Relaxed structures: Im-3m Fe(110) on P-3m1 CaO2H2(0001)

8 cells of Fe(110) on 4 of CaO2H2(0001), with [3-31] along [1-100]; the film is strained by +0.6% and −4.7% in the plane and +2.2% along its normal. The learned potential PET-MAD placed the film on the substrate, for up to three pairs of terminations. DFT then relaxed up to 6 Å on each side of the interface, with the rest of the substrate held and the rest of the film rigid, and the same atoms of each slab alone.

The interface (Ca16Fe48H32O32), relaxed in r2SCAN+rVV10:
128
Lattice="0 6.1879 0 -7.1452 0 0 0 0 44.8" pbc="T T F"
H -5.351 1.021 7.129
H -1.778 1.021 7.129
H -7.137 4.114 7.129
H -3.564 4.114 7.129
O -5.355 1.023 8.086
O -1.782 1.023 8.086
O -7.141 4.117 8.086
O -3.569 4.117 8.086
Ca -5.354 3.085 9.22
Ca -1.781 3.085 9.22
Ca -7.14 6.179 9.22
Ca -3.568 6.179 9.22
O -7.14 2.055 10.37
O -3.567 2.055 10.37
O -5.354 5.149 10.37
O -1.781 5.149 10.37
H -3.573 2.052 11.331
H 0 2.052 11.331
H -5.359 5.146 11.331
H -1.786 5.146 11.331
H -5.361 1.031 11.911
H -1.789 1.031 11.911
H -3.575 4.125 11.911
H -0.002 4.125 11.911
O -5.359 1.031 12.873
O -1.786 1.031 12.873
O -3.573 4.125 12.873
O 0 4.125 12.873
Ca -3.573 0 14.022
Ca 0 0 14.022
Ca -5.359 3.094 14.022
Ca -1.786 3.094 14.022
O -3.573 2.063 15.171
O 0 2.063 15.171
O -5.359 5.157 15.171
O -1.786 5.157 15.171
H -3.573 2.063 16.138
H 0 2.063 16.138
H -5.359 5.157 16.138
H -1.786 5.157 16.138
H -5.359 1.031 16.635
H -1.786 1.031 16.635
H -3.573 4.125 16.635
H 0 4.125 16.635
O -5.359 1.031 17.602
O -1.786 1.031 17.602
O -3.573 4.125 17.602
O 0 4.125 17.602
Ca -3.573 0 18.751
Ca 0 0 18.751
Ca -5.359 3.094 18.751
Ca -1.786 3.094 18.751
O -3.573 2.063 19.9
O 0 2.063 19.9
O -5.359 5.157 19.9
O -1.786 5.157 19.9
H -3.592 1.98 20.86
H -7.097 2.128 20.861
H -5.335 5.111 20.861
H -1.853 5.222 20.859
H -5.516 1.071 21.387
H -1.65 1.217 21.42
H -3.487 3.94 21.401
H -0.136 4.084 21.472
O -5.449 1.085 22.349
O -1.76 1.1 22.37
O -3.534 4.075 22.354
O -0.038 4.075 22.431
Ca -3.601 0.01 23.379
Ca -5.328 3.144 23.513
Ca -0.057 6.156 23.498
Ca -1.802 3.086 23.662
O -5.376 5.226 24.524
O -3.632 2.004 24.562
O -1.851 5.199 24.558
O -7.026 2.011 25.04
H -6.215 1.524 25.298
H -3.536 1.815 25.514
H -5.3 5.239 25.495
H -2.028 5.294 25.511
Fe -0.218 2.219 27.049
Fe -2.906 3.016 27.619
Fe -1.105 4.546 27.624
Fe -3.791 5.329 27.624
Fe -1.993 0.691 27.65
Fe -4.673 1.449 27.657
Fe -5.591 3.767 27.658
Fe -6.468 6.102 27.654
Fe -6.047 1.86 29.586
Fe -1.518 2.607 29.559
Fe -6.908 4.179 29.65
Fe -0.662 0.288 29.654
Fe -3.338 1.082 29.665
Fe -4.226 3.384 29.658
Fe -2.448 4.931 29.651
Fe -5.117 5.719 29.662
Fe -1.994 0.684 31.693
Fe -4.683 1.469 31.695
Fe -0.212 2.237 31.672
Fe -2.878 2.999 31.688
Fe -5.57 3.785 31.692
Fe -1.101 4.551 31.693
Fe -3.78 5.327 31.7
Fe -6.464 6.108 31.696
Fe -0.656 0.302 33.747
Fe -3.335 1.075 33.747
Fe -6.014 1.849 33.747
Fe -1.549 2.623 33.747
Fe -4.228 3.396 33.747
Fe -6.908 4.17 33.747
Fe -2.442 4.943 33.747
Fe -5.121 5.716 33.747
Fe -1.995 0.689 35.811
Fe -4.675 1.462 35.811
Fe -0.209 2.236 35.811
Fe -2.889 3.009 35.811
Fe -5.568 3.783 35.811
Fe -1.102 4.556 35.811
Fe -3.782 5.33 35.811
Fe -6.461 6.103 35.811
Fe -0.656 0.302 37.875
Fe -3.335 1.075 37.875
Fe -6.014 1.849 37.875
Fe -1.549 2.623 37.875
Fe -4.228 3.396 37.875
Fe -6.908 4.17 37.875
Fe -2.442 4.943 37.875
Fe -5.121 5.716 37.875

The strained slab of Im-3m Fe(110) alone (Fe48), relaxed in r2SCAN+rVV10:
48
Lattice="0 6.1879 0 -7.1452 0 0 0 0 24" pbc="T T F"
Fe -2.021 0.74 6.868
Fe -4.701 1.513 6.868
Fe -0.235 2.287 6.868
Fe -2.914 3.06 6.868
Fe -5.594 3.834 6.868
Fe -1.128 4.607 6.868
Fe -3.808 5.381 6.868
Fe -6.487 6.154 6.868
Fe -0.682 0.353 8.91
Fe -3.361 1.127 8.91
Fe -6.04 1.9 8.91
Fe -1.575 2.674 8.91
Fe -4.254 3.447 8.91
Fe -6.934 4.221 8.91
Fe -2.468 4.994 8.91
Fe -5.147 5.768 8.91
Fe -2.021 0.74 10.964
Fe -4.701 1.514 10.964
Fe -0.235 2.287 10.964
Fe -2.914 3.061 10.964
Fe -5.594 3.834 10.964
Fe -1.128 4.608 10.964
Fe -3.808 5.381 10.964
Fe -6.487 6.155 10.964
Fe -0.682 0.353 13.032
Fe -3.361 1.127 13.032
Fe -6.04 1.9 13.032
Fe -1.575 2.674 13.032
Fe -4.254 3.447 13.032
Fe -6.934 4.221 13.032
Fe -2.468 4.994 13.032
Fe -5.147 5.768 13.032
Fe -2.021 0.74 15.096
Fe -4.701 1.514 15.096
Fe -0.235 2.287 15.096
Fe -2.914 3.061 15.096
Fe -5.594 3.834 15.096
Fe -1.128 4.608 15.096
Fe -3.808 5.381 15.096
Fe -6.487 6.155 15.096
Fe -0.682 0.353 17.16
Fe -3.361 1.127 17.16
Fe -6.04 1.9 17.16
Fe -1.575 2.674 17.16
Fe -4.254 3.447 17.16
Fe -6.934 4.221 17.16
Fe -2.468 4.994 17.16
Fe -5.147 5.768 17.16
